Relaxed structures from a DFT study of Si2H6 adsorbed on fluorinated monoclinic HfO2(-111), with 18.3 F per nm²

They can include metastable forms and reference structures, such as a clean host or a free molecule. Learned potentials proposed many of the starting structures, and made any amorphous part.

A slab (F48H6Hf36O48Si2), relaxed in r2SCAN+rVV10 with the first 48 atoms held:
140
Lattice="11.8704 0 0 -4.9449 11.0328 0 0 0 32" pbc="T T F"
F 9.338 1.95 5.002
F 3.736 5.632 5
F -1.868 9.308 5
F 0.893 5.012 5.549
F 6.496 1.331 5.55
F 7.156 8.689 5.55
F 2.478 2.905 5.79
F 8.741 6.584 5.793
F 3.136 10.257 5.793
F -0.059 2.375 5.91
F 6.208 6.051 5.912
F 0.603 9.726 5.913
F 7.902 3.656 6.112
F 2.297 7.333 6.113
F -3.308 11.009 6.113
F 10.588 0.273 6.436
F 4.982 3.952 6.436
F -0.624 7.63 6.437
O 4.238 0.622 6.831
Hf 9.644 2.478 6.787
O -1.368 4.301 6.831
Hf 4.039 6.155 6.787
O 4.898 7.978 6.832
Hf -1.566 9.832 6.787
Hf 6.326 0.195 7.047
Hf 0.721 3.875 7.045
Hf 6.986 7.552 7.046
Hf 3.796 2.488 7.232
Hf -1.809 6.166 7.234
Hf 4.457 9.844 7.234
F 8.348 0.873 7.5
F 2.743 4.551 7.499
F -2.862 8.229 7.502
Hf 0.484 0.349 7.714
Hf 6.749 4.027 7.713
Hf 1.143 7.705 7.713
F 1.806 2.053 7.871
O 5.873 2.157 7.941
F 8.072 5.729 7.873
O 0.267 5.835 7.941
F 2.467 9.407 7.875
O 6.533 9.512 7.942
O -0.677 2.062 8.205
O 5.588 5.74 8.205
O -0.017 9.419 8.206
O 8.494 3.226 8.455
O 2.889 6.904 8.455
O -2.716 10.583 8.455
O 3.811 2.913 9.18
O -1.792 6.587 9.17
O 4.472 10.274 9.168
O 6.597 0.209 9.482
O 1.005 3.882 9.493
O 7.26 7.555 9.472
O 0.212 0.253 9.815
O 6.475 3.929 9.818
O 0.873 7.602 9.816
Hf 5.498 1.977 10.104
Hf -0.101 5.65 10.093
Hf 6.162 9.326 10.086
O 4.209 0.42 10.28
Hf -0.289 2.314 10.299
O -1.394 4.098 10.265
Hf 5.974 5.99 10.294
O 4.867 7.775 10.254
Hf 0.367 9.668 10.295
O 9.635 1.687 10.539
Hf 8.531 3.471 10.513
O 4.028 5.362 10.54
Hf 2.927 7.151 10.508
O -1.581 9.037 10.525
Hf -2.683 10.819 10.51
Hf 8.346 0.132 10.711
Hf 2.75 3.802 10.739
Hf -2.866 7.485 10.71
O 1.769 1.845 10.992
O 8.028 5.529 10.983
O 2.416 9.211 10.979
O 7.249 1.907 11.336
O -3.973 9.253 11.324
O 1.646 5.577 11.353
O -1.171 6.545 11.634
O 5.09 10.212 11.632
O 4.426 2.855 11.676
O -0.249 2.572 12.349
O 6.017 6.269 12.343
O 0.388 9.897 12.35
O 8.91 3.73 12.61
O 3.31 7.423 12.595
O -2.324 11.03 12.604
O -3.235 7.309 12.849
O 3.032 10.972 12.846
F 0.157 0.056 12.932
O 2.367 3.607 12.891
F 6.428 3.757 12.917
F 0.832 7.405 12.946
Hf 1.49 1.746 13.078
Hf 7.756 5.449 13.078
Hf 2.147 9.121 13.081
F 5.526 1.194 13.312
F -0.119 4.919 13.321
F 6.157 8.588 13.32
Hf 4.47 3.289 13.634
Hf -1.168 6.971 13.58
Hf 5.099 10.636 13.572
Hf 7.548 1.903 13.748
Hf 1.926 5.589 13.71
Hf -3.68 9.273 13.739
O 9.642 1.481 13.928
O 4.008 5.177 13.881
Hf -1.401 3.314 14.039
Hf 4.856 6.998 14.022
O -1.602 8.84 13.979
Hf -0.747 10.66 14.033
F 3.286 1.742 14.303
F -2.367 5.513 14.379
F 3.909 9.174 14.38
F 0.359 2.139 14.694
F 6.588 5.783 14.683
F 1.003 9.499 14.692
F 8.381 3.363 14.922
F 2.711 7.054 14.893
F -2.907 10.748 14.914
F 5.929 2.814 14.971
F 0.117 6.602 15.039
F 6.42 10.242 15.02
F 7.447 0.724 15.234
F 1.674 4.51 15.246
F 8.007 8.122 15.234
F 4.511 0.163 15.825
H 3.825 3.535 15.792
F -1.075 3.839 15.825
F 5.155 7.469 15.826
H 1.771 1.166 17.172
Si 3.765 3.6 17.292
H 3.708 5.053 17.582
H 5.05 3.031 17.76
H 0.667 3.232 17.83
Si 1.881 2.402 17.983
H 2.076 2.038 19.409

A slab (F48H6Hf36O48Si2), relaxed in r2SCAN+rVV10 with the first 48 atoms held:
140
Lattice="11.8704 0 0 -4.9449 11.0328 0 0 0 32" pbc="T T F"
F 9.338 1.95 5.002
F 3.736 5.632 5
F -1.868 9.308 5
F 0.893 5.012 5.549
F 6.496 1.331 5.55
F 7.156 8.689 5.55
F 2.478 2.905 5.79
F 8.741 6.584 5.793
F 3.136 10.257 5.793
F -0.059 2.375 5.91
F 6.208 6.051 5.912
F 0.603 9.726 5.913
F 7.902 3.656 6.112
F 2.297 7.333 6.113
F -3.308 11.009 6.113
F 10.588 0.273 6.436
F 4.982 3.952 6.436
F -0.624 7.63 6.437
O 4.238 0.622 6.831
Hf 9.644 2.478 6.787
O -1.368 4.301 6.831
Hf 4.039 6.155 6.787
O 4.898 7.978 6.832
Hf -1.566 9.832 6.787
Hf 6.326 0.195 7.047
Hf 0.721 3.875 7.045
Hf 6.986 7.552 7.046
Hf 3.796 2.488 7.232
Hf -1.809 6.166 7.234
Hf 4.457 9.844 7.234
F 8.348 0.873 7.5
F 2.743 4.551 7.499
F -2.862 8.229 7.502
Hf 0.484 0.349 7.714
Hf 6.749 4.027 7.713
Hf 1.143 7.705 7.713
F 1.806 2.053 7.871
O 5.873 2.157 7.941
F 8.072 5.729 7.873
O 0.267 5.835 7.941
F 2.467 9.407 7.875
O 6.533 9.512 7.942
O -0.677 2.062 8.205
O 5.588 5.74 8.205
O -0.017 9.419 8.206
O 8.494 3.226 8.455
O 2.889 6.904 8.455
O -2.716 10.583 8.455
O 3.811 2.913 9.18
O -1.792 6.588 9.17
O 4.472 10.273 9.168
O 6.597 0.209 9.482
O 1.004 3.881 9.492
O 7.26 7.554 9.472
O 0.212 0.253 9.815
O 6.475 3.929 9.818
O 0.872 7.602 9.816
Hf 5.498 1.978 10.104
Hf -0.1 5.649 10.092
Hf 6.163 9.326 10.085
O 4.209 0.421 10.281
Hf -0.289 2.314 10.298
O -1.394 4.098 10.267
Hf 5.974 5.99 10.294
O 4.868 7.775 10.255
Hf 0.368 9.668 10.294
O 9.635 1.687 10.538
Hf 8.531 3.471 10.513
O 4.028 5.362 10.539
Hf 2.927 7.15 10.509
O -1.58 9.037 10.526
Hf -2.683 10.819 10.51
Hf 8.346 0.133 10.71
Hf 2.749 3.804 10.739
Hf -2.866 7.486 10.71
O 1.769 1.845 10.992
O 8.029 5.53 10.983
O 2.416 9.21 10.979
O 7.249 1.907 11.336
O -3.972 9.253 11.321
O 1.645 5.577 11.35
O -1.172 6.545 11.633
O 5.09 10.211 11.631
O 4.428 2.86 11.677
O -0.251 2.571 12.348
O 6.013 6.261 12.344
O 0.39 9.901 12.35
O 8.907 3.725 12.613
O 3.315 7.424 12.596
O -2.324 11.03 12.605
O 3.032 10.973 12.843
F 0.159 0.055 12.93
O 2.367 3.608 12.889
F 6.428 3.754 12.929
O -3.234 7.309 12.85
F 0.834 7.407 12.941
Hf 1.488 1.747 13.077
Hf 7.757 5.448 13.077
Hf 2.15 9.12 13.08
F 5.526 1.199 13.311
F -0.121 4.914 13.316
F 6.16 8.585 13.317
Hf 4.465 3.287 13.634
Hf -1.165 6.969 13.576
Hf 5.102 10.635 13.57
Hf 7.549 1.905 13.744
Hf 1.92 5.585 13.726
Hf -3.68 9.271 13.748
O 9.641 1.479 13.928
O 4.008 5.171 13.904
Hf -1.4 3.311 14.044
Hf 4.856 6.995 14.022
O -1.597 8.836 13.979
Hf -0.745 10.658 14.027
F 3.282 1.743 14.303
F -2.364 5.511 14.378
F 3.907 9.18 14.38
F 0.352 2.13 14.691
F 6.597 5.794 14.683
F 1.003 9.492 14.69
F 8.379 3.359 14.927
F 2.717 7.054 14.898
F -2.897 10.743 14.921
F 5.918 2.814 14.98
F 0.135 6.588 15.027
F 6.43 10.235 15.014
F 7.442 0.725 15.23
F 1.676 4.491 15.242
F 8.017 8.119 15.241
F 4.528 0.171 15.815
F -1.071 3.837 15.826
F 5.17 7.499 15.815
H 3.746 3.409 15.9
H 5.225 4.913 16.985
Si 4.234 3.843 17.256
H 6.337 1.503 17.702
H 3.04 4.424 17.913
Si 5.148 2.028 18.409
H 4.125 0.974 18.593
H 5.551 2.551 19.74

A slab (F48H6Hf36O48Si2), relaxed in r2SCAN+rVV10 with the first 48 atoms held:
140
Lattice="11.8704 0 0 -4.9449 11.0328 0 0 0 32" pbc="T T F"
F 9.338 1.95 5.002
F 3.736 5.632 5
F -1.868 9.308 5
F 0.893 5.012 5.549
F 6.496 1.331 5.55
F 7.156 8.689 5.55
F 2.478 2.905 5.79
F 8.741 6.584 5.793
F 3.136 10.257 5.793
F -0.059 2.375 5.91
F 6.208 6.051 5.912
F 0.603 9.726 5.913
F 7.902 3.656 6.112
F 2.297 7.333 6.113
F -3.308 11.009 6.113
F 10.588 0.273 6.436
F 4.982 3.952 6.436
F -0.624 7.63 6.437
O 4.238 0.622 6.831
Hf 9.644 2.478 6.787
O -1.368 4.301 6.831
Hf 4.039 6.155 6.787
O 4.898 7.978 6.832
Hf -1.566 9.832 6.787
Hf 6.326 0.195 7.047
Hf 0.721 3.875 7.045
Hf 6.986 7.552 7.046
Hf 3.796 2.488 7.232
Hf -1.809 6.166 7.234
Hf 4.457 9.844 7.234
F 8.348 0.873 7.5
F 2.743 4.551 7.499
F -2.862 8.229 7.502
Hf 0.484 0.349 7.714
Hf 6.749 4.027 7.713
Hf 1.143 7.705 7.713
F 1.806 2.053 7.871
O 5.873 2.157 7.941
F 8.072 5.729 7.873
O 0.267 5.835 7.941
F 2.467 9.407 7.875
O 6.533 9.512 7.942
O -0.677 2.062 8.205
O 5.588 5.74 8.205
O -0.017 9.419 8.206
O 8.494 3.226 8.455
O 2.889 6.904 8.455
O -2.716 10.583 8.455
O 3.811 2.913 9.18
O -1.792 6.588 9.17
O 4.472 10.274 9.168
O 6.597 0.209 9.481
O 1.004 3.881 9.492
O 7.261 7.554 9.472
O 0.212 0.253 9.815
O 6.475 3.928 9.818
O 0.872 7.602 9.816
Hf 5.498 1.977 10.103
Hf -0.101 5.65 10.092
Hf 6.163 9.326 10.085
O 4.209 0.42 10.281
Hf -0.289 2.313 10.299
O -1.395 4.098 10.267
Hf 5.973 5.99 10.294
O 4.868 7.775 10.253
Hf 0.367 9.668 10.295
O 9.635 1.686 10.539
Hf 8.531 3.471 10.513
O 4.027 5.362 10.54
Hf 2.927 7.151 10.509
O -1.58 9.037 10.526
Hf -2.683 10.82 10.511
Hf 8.346 0.131 10.711
Hf 2.748 3.803 10.737
Hf -2.866 7.486 10.71
O 1.768 1.845 10.992
O 8.028 5.529 10.984
O 2.415 9.211 10.979
O 7.249 1.906 11.336
O -3.972 9.254 11.323
O 1.645 5.577 11.351
O -1.173 6.546 11.633
O 5.09 10.211 11.632
O 4.427 2.858 11.674
O -0.25 2.57 12.349
O 6.015 6.265 12.343
O 0.39 9.898 12.351
O 2.623 0.002 12.607
O 8.907 3.727 12.612
O 3.315 7.428 12.592
O 3.032 10.97 12.845
F 0.159 0.054 12.932
O 2.367 3.607 12.886
F 6.427 3.756 12.919
O -3.235 7.309 12.851
F 0.832 7.405 12.942
Hf 1.49 1.747 13.08
Hf 7.757 5.448 13.078
Hf 2.148 9.119 13.082
F 5.523 1.198 13.31
F -0.125 4.915 13.314
F 6.16 8.585 13.32
Hf 4.465 3.289 13.628
Hf -1.169 6.97 13.577
Hf 5.101 10.635 13.571
Hf 7.548 1.903 13.741
Hf 1.917 5.584 13.718
Hf -3.68 9.272 13.748
O 9.64 1.478 13.926
O 4.004 5.176 13.889
Hf -1.4 3.31 14.044
Hf 4.854 6.997 14.017
O -1.6 8.838 13.981
Hf -0.745 10.66 14.034
F 3.283 1.752 14.312
F -2.367 5.513 14.38
F 3.912 9.174 14.383
F 0.35 2.128 14.692
F 6.588 5.781 14.682
F 1.003 9.493 14.693
F 8.38 3.358 14.924
F 2.704 7.058 14.888
F -2.901 10.747 14.92
F 5.923 2.815 14.97
F 0.127 6.588 15.03
F 6.426 10.235 15.017
F 7.441 0.728 15.23
F 1.667 4.488 15.236
F 8.009 8.118 15.239
F 4.525 0.169 15.82
H 3.841 3.522 15.848
F -1.074 3.836 15.827
F 5.15 7.458 15.826
Si 3.91 3.888 17.304
H 7.015 4.401 17.328
H 3.523 5.317 17.352
H 6.461 2.087 17.837
H 2.874 3.045 17.945
Si 6.088 3.503 18.057
H 6.137 3.819 19.507

A slab (F48H6Hf36O48Si2), relaxed in r2SCAN+rVV10 with the first 48 atoms held:
140
Lattice="11.8704 0 0 -4.9449 11.0328 0 0 0 32" pbc="T T F"
F 9.338 1.95 5.002
F 3.736 5.632 5
F -1.868 9.308 5
F 0.893 5.012 5.549
F 6.496 1.331 5.55
F 7.156 8.689 5.55
F 2.478 2.905 5.79
F 8.741 6.584 5.793
F 3.136 10.257 5.793
F -0.059 2.375 5.91
F 6.208 6.051 5.912
F 0.603 9.726 5.913
F 7.902 3.656 6.112
F 2.297 7.333 6.113
F -3.308 11.009 6.113
F 10.588 0.273 6.436
F 4.982 3.952 6.436
F -0.624 7.63 6.437
O 4.238 0.622 6.831
Hf 9.644 2.478 6.787
O -1.368 4.301 6.831
Hf 4.039 6.155 6.787
O 4.898 7.978 6.832
Hf -1.566 9.832 6.787
Hf 6.326 0.195 7.047
Hf 0.721 3.875 7.045
Hf 6.986 7.552 7.046
Hf 3.796 2.488 7.232
Hf -1.809 6.166 7.234
Hf 4.457 9.844 7.234
F 8.348 0.873 7.5
F 2.743 4.551 7.499
F -2.862 8.229 7.502
Hf 0.484 0.349 7.714
Hf 6.749 4.027 7.713
Hf 1.143 7.705 7.713
F 1.806 2.053 7.871
O 5.873 2.157 7.941
F 8.072 5.729 7.873
O 0.267 5.835 7.941
F 2.467 9.407 7.875
O 6.533 9.512 7.942
O -0.677 2.062 8.205
O 5.588 5.74 8.205
O -0.017 9.419 8.206
O 8.494 3.226 8.455
O 2.889 6.904 8.455
O -2.716 10.583 8.455
O 3.811 2.917 9.167
O -1.794 6.59 9.181
O 4.474 10.267 9.17
O 6.6 0.2 9.472
O 0.992 3.886 9.481
O 7.269 7.558 9.493
O 0.212 0.247 9.817
O 6.477 3.931 9.815
O 0.87 7.606 9.817
Hf 5.503 1.971 10.084
Hf -0.106 5.654 10.103
Hf 6.165 9.327 10.092
O 4.208 0.42 10.255
Hf -0.293 2.312 10.294
O -1.396 4.098 10.281
Hf 5.976 5.991 10.298
O 4.871 7.776 10.266
Hf 0.368 9.668 10.295
O 9.63 1.682 10.527
Hf 8.527 3.464 10.51
O 4.029 5.364 10.538
Hf 2.926 7.149 10.513
O -1.578 9.04 10.54
Hf -2.679 10.828 10.51
Hf 8.343 0.131 10.71
Hf 2.74 3.809 10.71
Hf -2.858 7.481 10.738
O 1.755 1.855 10.98
O 8.034 5.522 10.992
O 2.422 9.208 10.984
O 7.237 1.898 11.322
O 1.644 5.584 11.335
O -3.961 9.255 11.351
O 4.43 2.856 11.631
O 5.092 10.223 11.634
O -1.177 6.537 11.674
O 6.015 6.248 12.348
O 0.407 9.94 12.345
O -0.272 2.542 12.351
O 2.654 0.068 12.595
O 8.889 3.676 12.606
O 3.304 7.406 12.611
O 2.372 3.615 12.844
F 0.172 0.051 12.941
F 6.425 3.732 12.93
O -3.238 7.287 12.886
F 0.825 7.434 12.917
O 3.03 10.988 12.851
Hf 1.488 1.764 13.082
Hf 7.755 5.426 13.078
Hf 2.152 9.126 13.079
F 5.499 1.229 13.319
F -0.079 4.872 13.307
F 6.143 8.592 13.314
Hf 4.442 3.28 13.569
Hf -1.137 6.968 13.627
Hf 5.098 10.647 13.576
Hf 7.529 1.917 13.75
Hf 1.941 5.581 13.745
Hf -3.688 9.264 13.723
O 4.034 5.156 13.927
O -1.601 8.85 13.906
O 9.611 1.482 13.984
Hf -1.406 3.303 14.028
Hf 4.864 6.988 14.042
Hf -0.751 10.671 14.023
F -2.316 5.427 14.3
F 3.251 1.822 14.381
F 3.9 9.191 14.379
F 0.341 2.141 14.693
F 6.616 5.806 14.69
F 0.987 9.463 14.684
F 8.313 3.393 14.92
F 2.775 7.038 14.924
F -2.898 10.738 14.892
F 5.771 2.88 15.014
F 0.315 6.493 14.967
F 6.399 10.264 15.027
F 7.352 0.764 15.241
F 1.835 4.4 15.229
F 7.94 8.166 15.24
F 4.498 0.12 15.823
F -1.082 3.854 15.82
F 5.196 7.515 15.824
H -1.678 7.267 15.954
H 8.566 5.817 16.922
Si -2.192 6.732 17.267
H 0.725 5.46 17.525
H -2.719 7.93 17.962
Si -0.437 5.677 18.414
H -0.921 4.382 18.948
H -0.032 6.545 19.549

A slab (F48H6Hf36O48Si2), relaxed in r2SCAN+rVV10 with the first 48 atoms held:
140
Lattice="11.8704 0 0 -4.9449 11.0328 0 0 0 32" pbc="T T F"
F 9.338 1.95 5.002
F 3.736 5.632 5
F -1.868 9.308 5
F 0.893 5.012 5.549
F 6.496 1.331 5.55
F 7.156 8.689 5.55
F 2.478 2.905 5.79
F 8.741 6.584 5.793
F 3.136 10.257 5.793
F -0.059 2.375 5.91
F 6.208 6.051 5.912
F 0.603 9.726 5.913
F 7.902 3.656 6.112
F 2.297 7.333 6.113
F -3.308 11.009 6.113
F 10.588 0.273 6.436
F 4.982 3.952 6.436
F -0.624 7.63 6.437
O 4.238 0.622 6.831
Hf 9.644 2.478 6.787
O -1.368 4.301 6.831
Hf 4.039 6.155 6.787
O 4.898 7.978 6.832
Hf -1.566 9.832 6.787
Hf 6.326 0.195 7.047
Hf 0.721 3.875 7.045
Hf 6.986 7.552 7.046
Hf 3.796 2.488 7.232
Hf -1.809 6.166 7.234
Hf 4.457 9.844 7.234
F 8.348 0.873 7.5
F 2.743 4.551 7.499
F -2.862 8.229 7.502
Hf 0.484 0.349 7.714
Hf 6.749 4.027 7.713
Hf 1.143 7.705 7.713
F 1.806 2.053 7.871
O 5.873 2.157 7.941
F 8.072 5.729 7.873
O 0.267 5.835 7.941
F 2.467 9.407 7.875
O 6.533 9.512 7.942
O -0.677 2.062 8.205
O 5.588 5.74 8.205
O -0.017 9.419 8.206
O 8.494 3.226 8.455
O 2.889 6.904 8.455
O -2.716 10.583 8.455
O 3.799 2.885 9.175
O -1.794 6.575 9.184
O 4.46 10.259 9.173
O 6.601 0.186 9.486
O 1.004 3.863 9.499
O 7.233 7.559 9.528
O 0.21 0.246 9.814
O 6.475 3.93 9.821
O 0.874 7.59 9.82
Hf 5.525 1.962 10.078
Hf -0.129 5.642 10.088
Hf 6.135 9.313 10.093
O 4.231 0.414 10.319
Hf -0.29 2.293 10.319
O -1.394 4.076 10.259
Hf 5.989 5.996 10.329
O 4.837 7.76 10.296
O -1.598 9.052 10.349
Hf 0.337 9.646 10.288
Hf 8.53 3.482 10.514
Hf 2.92 7.119 10.5
Hf -2.667 10.818 10.473
O 9.641 1.672 10.556
O 4.007 5.336 10.554
Hf 8.359 0.113 10.731
Hf 2.73 3.761 10.725
Hf -2.817 7.5 10.832
O 8.017 5.525 11.043
O 2.394 9.197 11.018
O 1.769 1.804 11.051
O 7.251 1.891 11.332
O -3.999 9.273 11.332
O 1.613 5.567 11.377
O 4.426 2.822 11.617
O -1.162 6.516 11.656
O 5.052 10.165 11.655
O -0.216 2.613 12.372
O 5.99 6.28 12.388
O 0.262 9.639 12.407
O 8.929 3.692 12.577
O 3.2 7.321 12.636
O -2.274 10.936 12.596
F 0.062 0.079 12.936
O 2.383 3.559 12.905
F 6.39 3.701 12.886
O 2.987 10.957 12.885
Hf 2.107 9.082 13.069
Hf 1.459 1.664 13.175
Hf 7.716 5.353 13.162
O 8.421 7.217 13.177
F 5.526 1.131 13.284
Hf -3.497 9.292 13.398
Hf 4.443 3.243 13.541
F -0.048 5.016 13.488
Hf -1.337 7.183 13.513
F 0.805 7.34 13.515
F 6.185 8.699 13.51
Hf 2.048 5.555 13.616
Hf 5.032 10.672 13.641
Hf 7.536 1.93 13.715
O 9.588 1.571 13.901
O 4.08 5.123 13.907
Hf -1.378 3.393 13.984
Hf 4.876 7.004 14.079
Hf -0.734 10.642 14.123
F 3.303 1.742 14.346
F -2.288 5.476 14.309
F 3.864 9.108 14.344
O -1.69 8.935 14.45
F 0.357 2.296 14.728
F 1.084 9.698 14.732
F -3.256 11.027 14.713
F 8.13 3.582 14.798
F 6.53 5.786 14.763
F 5.733 2.803 14.994
F 2.848 6.947 14.98
F 7.449 0.864 15.283
F 1.681 4.682 15.278
F 5.933 10.58 15.338
F 7.792 8.585 15.512
F -0.511 6.785 15.687
F 4.323 0.099 15.948
F -1.266 3.772 15.86
F 5.242 7.55 15.87
Si 7.695 9.053 17.103
H -3.384 10.287 17.215
Si -0.622 6.336 17.281
H 0.435 5.351 17.529
H -1.991 5.835 17.465
H 6.296 9.196 17.508
H -3.518 7.926 17.794
H -0.403 7.605 18.004
